Relaxed structures from a DFT study of a Si vacancy near the interface of Si3N4 on Si(001)

They can include metastable forms and reference structures, such as a clean host or a free molecule. Learned potentials proposed many of the starting structures, and made any amorphous part.

A periodic cell (H18N72Si162, charge -1, net moment 1 μB), relaxed in r2SCAN:
252
Lattice="11.5491 0 0 0 11.5491 0 0.5542 0.4135 28.1478" pbc="T T T"
N 6.644 10.664 0.1
N 11.415 4.691 0.248
N 4.251 0.257 0.467
H 0.395 5.418 0.722
Si 9.773 0.436 0.757
N 3.756 3.529 0.917
Si 9.841 4.431 1.016
Si 9.736 8.46 0.951
Si 2.61 0.225 1.109
Si 5.487 3.803 1.303
Si 2.862 8.049 1.302
Si 5.717 11.475 1.354
Si 5.228 7.927 1.497
Si 2.707 2.408 2.031
Si 10.014 2.348 2.228
Si 9.762 6.383 2.314
Si 9.663 10.225 2.448
Si 5.845 5.893 2.458
Si 6.13 1.959 2.583
Si 2.18 6.214 2.575
Si 2.219 9.951 2.57
Si 5.764 9.757 2.892
Si 0.497 2.438 3.479
Si 8.134 2.191 3.749
Si 7.862 6.113 3.721
Si 0.139 6.255 3.73
Si 0.144 10.056 3.731
Si 4.179 2.107 3.881
Si 7.861 9.928 3.932
Si 4.037 5.968 3.961
Si 3.897 9.888 4.195
Si 0.305 0.479 5.025
Si 0.244 4.237 5.021
Si 7.964 4.152 5.081
Si 0.166 8.12 5.149
Si 7.953 0.336 5.228
Si 7.872 7.96 5.208
Si 4.086 4.037 5.252
Si 4.015 0.317 5.385
Si 3.996 7.883 5.356
Si 9.926 0.335 6.509
Si 2.098 4.134 6.516
Si 6.052 4.125 6.529
Si 9.884 4.162 6.455
Si 9.817 7.99 6.547
Si 2.054 0.324 6.626
Si 6.024 0.321 6.621
Si 2.036 7.962 6.602
Si 5.979 7.964 6.61
Si 9.852 2.263 7.879
Si 2.085 6.026 7.929
Si 5.997 6.026 7.934
Si 9.854 6.047 7.896
Si 2.091 9.89 7.944
Si 5.994 9.896 7.947
Si 9.857 9.92 7.905
Si 6.006 2.248 7.959
Si 2.067 2.255 7.95
Si 4.031 2.236 9.272
Si 7.944 2.239 9.289
Si 11.718 2.235 9.326
Si 0.193 6.011 9.313
Si 4.035 6.035 9.265
Si 7.923 6.031 9.281
Si 0.195 9.839 9.332
Si 4.041 9.866 9.284
Si 7.921 9.876 9.3
Si 4.034 0.267 10.585
Si 7.915 0.282 10.602
Si 11.734 0.259 10.619
Si 4.018 4.144 10.666
Si 7.906 4.148 10.696
Si 11.739 4.137 10.727
Si 4.035 7.925 10.676
Si 7.902 7.918 10.691
Si 11.751 7.896 10.722
Si 5.965 0.289 11.919
Si 9.818 0.19 11.971
Si 2.121 0.264 11.956
Si 5.935 4.142 12.029
Si 2.131 4.135 12.089
Si 9.818 4.129 12.082
Si 9.815 7.848 12.084
Si 2.138 7.888 12.106
Si 5.946 7.895 12.07
Si 9.82 2.12 13.276
Si 5.894 2.185 13.316
Si 2.088 9.903 13.327
Si 5.991 9.922 13.27
Si 2.155 2.156 13.357
Si 9.81 9.807 13.351
Si 5.901 5.968 13.543
Si 2.154 5.981 13.595
Si 9.814 5.973 13.582
Si 7.862 2.062 14.539
Si 11.739 2.058 14.609
Si 4.059 10.04 14.578
Si 7.873 9.767 14.677
Si 11.722 9.804 14.717
Si 4.033 2.224 14.799
Si 7.822 5.878 14.918
Si 11.774 5.953 14.985
Si 4.041 5.957 15.109
Si 7.857 11.746 15.921
Si 4.13 8.236 15.989
Si 11.648 11.744 16.029
Si 4.013 0.296 16.127
Si 7.867 3.773 16.099
Si 11.723 3.817 16.12
Si 7.773 7.89 16.156
Si 11.852 7.995 16.253
Si 3.999 3.826 16.587
H 9.617 9.785 17.165
Si 9.684 0.678 17.302
Si 9.798 3.166 17.301
Si 9.749 8.295 17.32
Si 2.375 8.665 17.427
Si 6.03 11.712 17.381
Si 1.995 11.78 17.417
Si 5.906 8.531 17.497
Si 6.165 3.24 17.67
Si 1.811 3.311 17.759
N 6.078 10.147 18.183
N 2.111 10.234 18.276
N 6.27 1.557 18.448
N 1.631 1.633 18.494
N 2.793 7.418 18.582
N 5.652 7.391 18.789
N 9.805 3.991 18.896
H 6.42 6.737 18.92
H 11.603 7.155 18.905
H 6.796 10.116 18.917
N 6.644 4.333 18.987
N 1.349 4.509 18.979
Si 9.925 11.109 19.418
N 4.027 5.077 19.482
Si 4.194 6.808 19.478
N 11.132 9.845 19.456
Si 1.367 7.301 19.562
Si 9.822 8.662 19.639
Si 8.222 4.038 19.697
Si 11.333 4.234 19.789
Si 1.244 10.114 19.812
Si 0.779 1.343 20.061
N 8.754 10.025 20.144
N 10.668 0.834 20.227
Si 6.399 1.657 20.214
Si 5.369 4.289 20.254
Si 2.488 4.862 20.321
H 10.043 1.61 20.418
N 7.817 2.572 20.61
N 1.639 8.7 20.579
N 5.091 2.676 20.701
N 0.494 2.897 20.669
N 1.743 6.298 20.84
H 4.002 10.24 20.83
N 1.584 11.508 20.81
N 9.277 7.694 20.996
H 6.107 8.594 21.045
N 8.373 4.994 21.123
N 10.935 5.033 21.304
N 4.168 7.111 21.265
N 5.962 0.512 21.481
Si 2.586 7.672 21.56
Si 8.333 9.141 21.61
H 6.512 5.721 21.75
Si 9.564 6.093 21.742
N 6.609 9.169 21.72
N 5.761 5.044 21.761
N 3.976 10.334 21.847
N 3.08 4.336 21.881
Si 8.275 3.524 22.011
Si 4.873 1.759 22.149
Si 11.229 3.447 22.058
Si 2.653 11.414 22.227
Si 5.68 10.515 22.276
N 3.162 1.522 22.382
N 9.771 2.72 22.374
Si 4.285 5.642 22.39
H 11.548 8.584 22.479
H 11.008 11.438 22.715
Si 2.476 3.052 22.88
N 11.266 7.809 23.069
N 2.384 7.948 23.147
N 0.784 2.996 23.231
N 8.944 9.429 23.241
N 9.174 6.331 23.479
N 7.959 3.684 23.717
N 10.874 11.403 23.725
N 8.213 0.833 23.763
N 5.482 2.02 23.777
N 2.087 10.718 23.762
Si 9.08 2.307 23.878
Si 9.783 7.969 23.869
Si 1.079 7.316 23.974
N 6.015 10.762 23.988
N 4.188 5.816 24.12
Si 9.22 10.986 24.128
N 1.306 5.68 24.191
Si 2.671 9.145 24.307
Si 6.596 0.813 24.39
N 3.046 3.429 24.424
Si 8.261 5.192 24.55
H 4.386 7.76 24.455
H 0.529 5.184 24.617
N 4.313 8.76 24.648
Si 0.762 11.404 24.692
Si 11.911 2.63 24.832
Si 2.769 5.106 24.882
Si 4.45 2.667 25.043
N 10.215 2.352 25.084
N 6.903 6.053 25.058
N 1.407 8.356 25.333
Si 5.607 9.643 25.272
N 1.268 1.346 25.388
Si 5.303 5.551 25.49
N 10.117 8.311 25.57
N 8.854 10.783 25.809
N 11.84 3.927 25.941
N 6.647 0.952 26.13
N 3.962 1.364 26.053
N 4.989 3.922 26.1
N 9.025 4.705 26.064
N 11.878 10.636 26.111
N 7.061 8.779 26.234
Si 10.208 3.538 26.305
Si 11.676 8.959 26.272
Si 8.847 9.173 26.331
Si 6.72 7.021 26.541
N 2.688 5.279 26.614
N 4.926 10.385 26.621
Si 2.376 1.488 26.689
N 5.143 6.605 26.8
Si 5.133 0.49 26.922
H 4.109 9.917 26.989
Si 8.086 11.907 26.978
Si 1.341 4.36 27.176
Si 3.801 4.11 27.393
N 2.387 2.999 27.505
H 10.261 3.209 27.724
Si 8.48 5.028 27.709
N 7.867 6.598 27.732
N 9.139 1.301 27.814
H 7.236 3.08 27.815
Si 12.045 11.018 27.789
N 2.092 11.802 27.903
H 8.528 7.3 28.032
H 2.957 8.485 28.039
N 8.879 9.026 28.045
N 11.64 9.207 28.03
N 7.14 4.045 28.12
Si 7.145 9.386 28.13

A periodic cell (H18N72Si162, charge -1, net moment 1 μB), relaxed in r2SCAN:
252
Lattice="11.5491 0 0 0 11.5491 0 0.5542 0.4135 28.1478" pbc="T T T"
H 7.282 2.562 0.009
N 6.984 3.541 0.03
Si 6.574 8.959 0.052
N 6.6 10.649 0.111
N 0.022 4.749 0.297
N 4.2 0.165 0.522
H 0.414 5.658 0.514
Si 9.786 0.434 0.786
Si 2.535 0.155 1.027
N 2.039 1.864 1.033
Si 5.594 3.899 1.013
Si 9.98 4.509 1.044
Si 9.73 8.447 0.967
Si 2.766 7.894 1.421
Si 5.666 11.446 1.389
Si 5.165 7.919 1.551
Si 9.894 2.374 2.242
Si 5.828 5.864 2.449
Si 9.804 6.401 2.372
Si 5.868 2.033 2.466
Si 2.088 2.867 2.49
Si 2.2 5.715 2.465
Si 9.644 10.216 2.461
Si 2.169 9.934 2.573
Si 5.729 9.747 2.931
Si 7.919 2.238 3.668
Si 7.85 6.1 3.712
Si 0.21 6.169 3.737
Si 3.934 2.134 3.832
Si 0.15 2.374 3.779
Si 0.105 10.023 3.763
Si 3.997 5.918 3.947
Si 7.832 9.916 3.94
Si 3.839 9.887 4.204
Si 0.149 0.396 5.138
Si 7.882 4.149 5.089
Si 0.162 8.054 5.137
Si 7.841 0.362 5.183
Si 11.647 4.255 5.165
Si 7.839 7.943 5.207
Si 4.01 4.018 5.276
Si 3.951 7.851 5.322
Si 3.931 0.334 5.366
Si 9.78 0.307 6.548
Si 5.98 4.104 6.542
Si 9.753 4.166 6.539
Si 9.789 7.955 6.534
Si 1.984 0.312 6.645
Si 5.936 0.315 6.606
Si 2.026 4.123 6.551
Si 2.011 7.944 6.607
Si 5.927 7.946 6.591
Si 9.777 2.239 7.914
Si 2.032 6.019 7.949
Si 5.935 6.016 7.934
Si 9.768 6.054 7.941
Si 2.047 9.874 7.947
Si 5.935 9.882 7.929
Si 9.772 9.881 7.912
Si 2.014 2.241 7.972
Si 5.957 2.227 7.967
Si 3.986 2.221 9.281
Si 7.881 2.216 9.316
Si 11.662 2.22 9.339
Si 3.985 6.026 9.277
Si 7.845 6.031 9.309
Si 11.684 6.003 9.325
Si 7.85 9.841 9.307
Si 11.687 9.829 9.319
Si 3.996 9.852 9.285
Si 11.694 0.241 10.619
Si 4 0.251 10.589
Si 7.871 0.253 10.608
Si 3.982 4.131 10.671
Si 7.858 4.136 10.708
Si 11.696 4.127 10.733
Si 3.993 7.916 10.683
Si 7.836 7.908 10.718
Si 11.701 7.892 10.723
Si 5.929 0.27 11.926
Si 2.086 0.25 11.952
Si 5.896 4.13 12.041
Si 9.782 11.72 11.969
Si 2.094 4.124 12.088
Si 9.778 4.118 12.085
Si 9.769 7.838 12.087
Si 2.095 7.882 12.104
Si 5.893 7.885 12.094
Si 9.794 2.104 13.272
Si 5.87 2.169 13.318
Si 2.061 9.895 13.327
Si 5.958 9.913 13.283
Si 2.131 2.144 13.351
Si 9.782 9.796 13.354
Si 2.126 5.973 13.59
Si 5.869 5.955 13.554
Si 9.786 5.964 13.583
Si 7.843 2.049 14.538
Si 11.719 2.043 14.601
Si 4.03 10.037 14.583
Si 7.849 9.761 14.679
Si 11.699 9.795 14.715
Si 4.012 2.212 14.795
Si 7.799 5.87 14.919
Si 11.751 5.943 14.981
Si 4.014 5.947 15.109
Si 7.847 11.738 15.927
Si 4.118 8.228 15.983
Si 11.642 11.734 16.028
Si 4.006 0.292 16.131
Si 7.865 3.765 16.093
Si 11.72 3.806 16.108
Si 7.763 7.884 16.153
Si 11.843 7.986 16.246
Si 3.996 3.815 16.58
H 9.614 9.788 17.155
Si 9.682 0.677 17.297
Si 9.8 3.155 17.29
Si 9.744 8.297 17.306
Si 2.366 8.659 17.419
Si 6.025 11.706 17.388
Si 1.994 11.772 17.413
Si 5.901 8.53 17.484
Si 6.172 3.226 17.661
Si 1.816 3.301 17.742
N 6.07 10.139 18.188
N 2.122 10.228 18.277
N 1.637 1.627 18.492
N 6.281 1.55 18.457
N 2.781 7.417 18.581
N 5.653 7.379 18.77
N 9.818 3.975 18.89
H 6.403 6.698 18.862
H 11.597 7.165 18.922
H 6.807 10.105 18.904
N 6.658 4.321 18.978
N 1.354 4.504 18.962
N 11.151 9.859 19.445
Si 9.943 11.125 19.409
N 4.034 5.072 19.471
Si 4.19 6.807 19.451
Si 1.365 7.306 19.571
Si 9.845 8.678 19.613
Si 8.238 4.033 19.689
Si 11.348 4.217 19.774
Si 1.26 10.116 19.812
Si 0.803 1.342 20.062
N 8.77 10.037 20.129
N 10.69 0.837 20.236
Si 6.426 1.659 20.218
Si 5.384 4.28 20.233
Si 2.488 4.857 20.299
H 10.069 1.616 20.431
N 7.842 2.578 20.623
N 1.642 8.703 20.595
N 5.118 2.675 20.717
N 0.53 2.897 20.675
N 1.753 6.295 20.841
H 4.032 10.22 20.848
N 1.611 11.507 20.812
N 9.325 7.711 20.977
H 6.158 8.631 20.996
N 8.403 5.002 21.106
N 4.17 7.123 21.234
N 10.968 5.035 21.28
N 6 0.513 21.485
Si 2.59 7.673 21.566
Si 8.371 9.155 21.596
N 5.786 5.063 21.724
H 6.523 5.755 21.68
Si 9.608 6.105 21.688
N 6.644 9.166 21.715
N 3.101 4.342 21.858
N 4.011 10.337 21.864
Si 8.325 3.539 22.011
Si 11.277 3.464 22.063
Si 4.902 1.745 22.159
Si 2.677 11.413 22.227
Si 4.288 5.654 22.3
Si 5.723 10.518 22.274
N 3.189 1.521 22.385
N 9.818 2.731 22.38
H 11.663 8.62 22.524
H 10.983 11.514 22.707
Si 2.534 3.064 22.879
N 11.35 7.848 23.103
N 0.848 3.051 23.242
N 2.438 7.935 23.167
N 8.982 9.45 23.224
N 9.281 6.363 23.409
N 8.032 3.744 23.728
N 10.879 11.439 23.718
N 8.257 0.882 23.823
N 5.491 1.983 23.796
Si 9.837 8.003 23.84
N 2.097 10.703 23.755
Si 9.146 2.351 23.903
N 4.239 5.839 24.025
Si 1.14 7.317 24.02
N 6.084 10.76 23.981
Si 9.234 11.002 24.146
N 1.405 5.702 24.347
H 4.464 7.819 24.284
Si 2.698 9.151 24.325
Si 6.628 0.822 24.418
N 3.129 3.436 24.422
Si 8.434 5.265 24.499
N 4.343 8.749 24.678
Si 0.765 11.392 24.678
Si 12.024 2.652 24.847
H 0.659 5.216 24.843
Si 2.883 5.066 24.938
N 7.072 6.206 24.934
N 10.318 2.458 25.073
Si 4.531 2.709 25.083
Si 5.532 5.528 25.11
N 1.337 1.318 25.349
Si 5.609 9.688 25.269
N 1.439 8.378 25.365
N 10.098 8.306 25.561
N 8.818 10.765 25.817
N 5.324 4.01 25.862
N 0.513 3.873 26.05
N 9.244 4.867 25.997
N 11.804 10.639 26.081
N 6.637 0.965 26.155
N 3.968 1.585 26.246
Si 10.37 3.638 26.289
N 7.008 8.773 26.267
Si 11.657 8.961 26.257
Si 8.826 9.16 26.349
Si 6.802 7.013 26.476
N 4.832 10.491 26.517
N 5.234 6.416 26.632
Si 2.324 1.412 26.737
N 2.938 5.015 26.722
Si 5.117 0.547 26.973
H 4.102 9.979 26.994
Si 8.065 11.897 27.005
Si 4.625 4.905 27.272
Si 1.536 4.231 27.383
H 10.197 3.21 27.668
Si 8.713 5.083 27.673
N 7.869 6.555 27.694
N 9.138 1.265 27.839
Si 12.042 10.975 27.767
N 2.156 11.572 27.78
N 1.873 2.633 27.939
N 11.609 9.188 28.009
H 8.407 7.306 28.113
H 2.954 8.407 28.125
N 8.852 8.993 28.064

A periodic cell (H18N72Si162), relaxed in r2SCAN:
252
Lattice="11.5491 0 0 0 11.5491 0 0.5542 0.4135 28.1478" pbc="T T T"
N 6.738 3.611 0.039
Si 6.588 8.956 0.055
N 6.542 10.641 0.102
N 0.019 4.317 0.341
N 4.181 0.284 0.535
N 3.976 4.063 0.711
Si 9.702 0.421 0.787
Si 9.92 4.348 0.995
H 0.63 4.769 1.011
Si 9.759 8.443 0.955
Si 2.535 0.279 1.151
Si 2.906 7.833 1.333
Si 5.644 3.881 1.357
Si 5.654 11.457 1.386
N 2.777 4.082 1.607
Si 5.278 7.882 1.589
Si 9.897 2.299 2.275
Si 9.911 6.313 2.274
Si 2.359 2.428 2.371
Si 2.456 5.71 2.458
Si 2.209 9.852 2.541
Si 9.663 10.182 2.472
Si 6.018 1.944 2.606
Si 6.006 5.893 2.581
Si 5.762 9.748 2.936
Si 0.325 6.049 3.644
Si 0.301 2.3 3.653
Si 0.153 9.945 3.737
Si 8.034 2.151 3.788
Si 8.035 6.075 3.76
Si 4.091 2.063 3.953
Si 4.157 5.908 4.036
Si 7.869 9.887 3.959
Si 3.87 9.842 4.202
Si 0.261 0.335 5.097
Si 7.98 4.11 5.123
Si 0.224 4.157 5.101
Si 0.259 7.962 5.08
Si 7.937 7.918 5.227
Si 7.928 0.288 5.259
Si 4.109 3.983 5.325
Si 4.001 0.251 5.426
Si 4.02 7.846 5.374
Si 9.877 4.106 6.517
Si 9.898 7.904 6.522
Si 9.897 0.259 6.551
Si 2.105 4.079 6.557
Si 6.077 4.073 6.578
Si 2.062 7.9 6.617
Si 6.016 7.908 6.609
Si 2.042 0.263 6.665
Si 6.013 0.257 6.655
Si 9.861 2.197 7.912
Si 9.857 6.002 7.925
Si 9.885 9.832 7.906
Si 2.073 2.2 7.981
Si 6.02 2.189 7.988
Si 2.088 5.977 7.955
Si 6.002 5.986 7.956
Si 2.096 9.827 7.964
Si 6.008 9.83 7.962
Si 4.041 2.191 9.292
Si 7.955 2.185 9.315
Si 0.196 5.973 9.335
Si 4.04 5.995 9.282
Si 7.926 5.996 9.302
Si 4.051 9.812 9.293
Si 7.941 9.807 9.301
Si 11.725 2.191 9.353
Si 0.206 9.793 9.351
Si 4.044 0.218 10.59
Si 7.931 0.222 10.604
Si 11.743 0.215 10.633
Si 4.024 4.105 10.677
Si 7.911 4.108 10.706
Si 11.743 4.1 10.743
Si 4.037 7.884 10.692
Si 7.904 7.876 10.713
Si 11.753 7.858 10.742
Si 5.977 0.247 11.916
Si 2.132 0.23 11.96
Si 5.94 4.113 12.036
Si 9.826 11.701 11.977
Si 2.136 4.108 12.097
Si 9.82 4.101 12.091
Si 9.817 7.819 12.099
Si 2.141 7.859 12.119
Si 5.946 7.864 12.084
Si 9.821 2.089 13.273
Si 5.898 2.15 13.307
Si 2.091 9.878 13.333
Si 5.992 9.895 13.276
Si 2.161 2.127 13.354
Si 9.811 9.781 13.36
Si 5.9 5.942 13.549
Si 9.814 5.948 13.589
Si 2.156 5.956 13.601
Si 7.863 2.038 14.53
Si 11.741 2.039 14.598
Si 4.061 10.03 14.578
Si 7.872 9.751 14.681
Si 11.722 9.791 14.718
Si 4.038 2.205 14.791
Si 7.821 5.863 14.919
Si 11.774 5.941 14.985
Si 4.041 5.943 15.111
Si 7.852 11.733 15.922
Si 4.127 8.229 15.986
Si 11.647 11.736 16.024
Si 4.014 0.288 16.127
Si 7.861 3.757 16.08
Si 11.717 3.805 16.101
Si 7.769 7.876 16.155
Si 11.848 7.987 16.249
Si 3.996 3.816 16.571
H 9.614 9.79 17.139
Si 9.684 0.682 17.287
Si 9.79 3.161 17.279
Si 9.744 8.301 17.308
Si 2.363 8.677 17.412
Si 6.028 11.708 17.385
Si 1.992 11.787 17.409
Si 5.905 8.533 17.487
Si 6.16 3.231 17.648
Si 1.804 3.314 17.736
N 6.078 10.143 18.185
N 2.109 10.243 18.27
N 1.624 1.643 18.485
N 6.268 1.558 18.45
N 2.773 7.438 18.574
N 5.649 7.391 18.777
N 9.792 4.002 18.869
N 1.334 4.526 18.945
H 6.389 6.699 18.865
H 11.583 7.183 18.904
H 6.813 10.111 18.904
N 6.632 4.342 18.956
Si 4.176 6.828 19.444
N 11.126 9.876 19.443
Si 9.919 11.14 19.403
N 4.01 5.096 19.456
Si 1.349 7.329 19.556
Si 9.819 8.697 19.616
Si 8.212 4.064 19.668
Si 11.32 4.251 19.751
Si 1.237 10.137 19.8
Si 0.769 1.363 20.048
N 8.743 10.058 20.124
N 10.658 0.856 20.232
Si 6.396 1.679 20.212
Si 5.358 4.299 20.212
Si 2.463 4.884 20.281
H 10.035 1.638 20.406
N 7.804 2.613 20.606
N 0.48 2.922 20.646
N 1.622 8.725 20.579
N 5.085 2.696 20.699
N 1.728 6.319 20.829
H 3.997 10.229 20.847
N 1.578 11.528 20.801
N 9.289 7.74 20.985
H 6.122 8.662 20.998
N 8.366 5.043 21.084
N 4.145 7.144 21.227
N 10.93 5.066 21.26
N 5.967 0.544 21.492
Si 2.565 7.698 21.553
Si 8.335 9.184 21.594
N 5.757 5.079 21.71
H 6.483 5.782 21.658
Si 9.572 6.134 21.689
N 6.609 9.199 21.715
N 3.066 4.36 21.839
N 3.977 10.361 21.86
Si 11.22 3.49 22.029
Si 8.265 3.585 21.988
Si 4.862 1.779 22.149
Si 2.643 11.44 22.214
Si 4.258 5.672 22.28
Si 5.684 10.547 22.274
N 3.15 1.548 22.365
N 9.756 2.778 22.367
H 11.597 8.666 22.495
H 10.969 11.479 22.728
Si 2.479 3.081 22.849
N 11.299 7.892 23.079
N 2.401 7.985 23.149
N 0.788 3.06 23.202
N 8.938 9.482 23.23
N 9.236 6.384 23.427
N 7.949 3.776 23.702
N 10.85 11.45 23.741
N 8.192 0.896 23.805
N 5.436 2.021 23.799
Si 9.8 8.038 23.842
N 2.074 10.753 23.756
Si 9.058 2.374 23.869
N 4.188 5.875 24.005
Si 1.093 7.365 23.987
N 6.023 10.79 23.991
Si 9.194 11.033 24.145
N 1.327 5.737 24.255
H 4.433 7.862 24.279
Si 2.662 9.19 24.314
Si 6.568 0.849 24.415
N 3.072 3.473 24.387
Si 8.346 5.286 24.494
N 4.297 8.776 24.702
Si 0.758 11.455 24.686
Si 11.907 2.677 24.79
H 0.585 5.256 24.768
Si 2.795 5.109 24.858
N 6.999 6.247 24.948
N 10.212 2.439 25.052
Si 4.471 2.763 25.069
Si 5.459 5.572 25.117
N 1.273 1.4 25.347
N 1.405 8.412 25.346
Si 5.547 9.736 25.288
N 10.092 8.364 25.562
N 8.783 10.805 25.825
N 11.905 3.952 25.945
N 5.224 4.066 25.892
N 9.081 4.818 26.02
N 11.862 10.701 26.111
N 6.571 0.993 26.157
N 3.904 1.673 26.262
Si 10.254 3.628 26.26
N 6.97 8.804 26.303
Si 11.663 9.023 26.268
Si 8.813 9.198 26.348
Si 6.735 7.038 26.501
N 4.745 10.553 26.522
N 2.782 5.066 26.629
Si 2.241 1.712 26.749
N 5.158 6.446 26.662
Si 5.033 0.615 26.972
H 4.04 10.017 27.009
Si 7.994 11.918 27.003
Si 1.506 4.022 27.217
Si 4.404 4.978 27.203
H 10.162 3.145 27.631
Si 8.568 5.06 27.687
N 7.824 6.584 27.711
Si 11.994 11.093 27.787
N 2.005 0.42 27.937
N 9.028 1.287 27.887
H 3.086 8.324 28.041
N 11.63 9.264 28.022
H 7.512 3.035 28.059
H 8.432 7.322 28.05
N 8.867 9.011 28.063
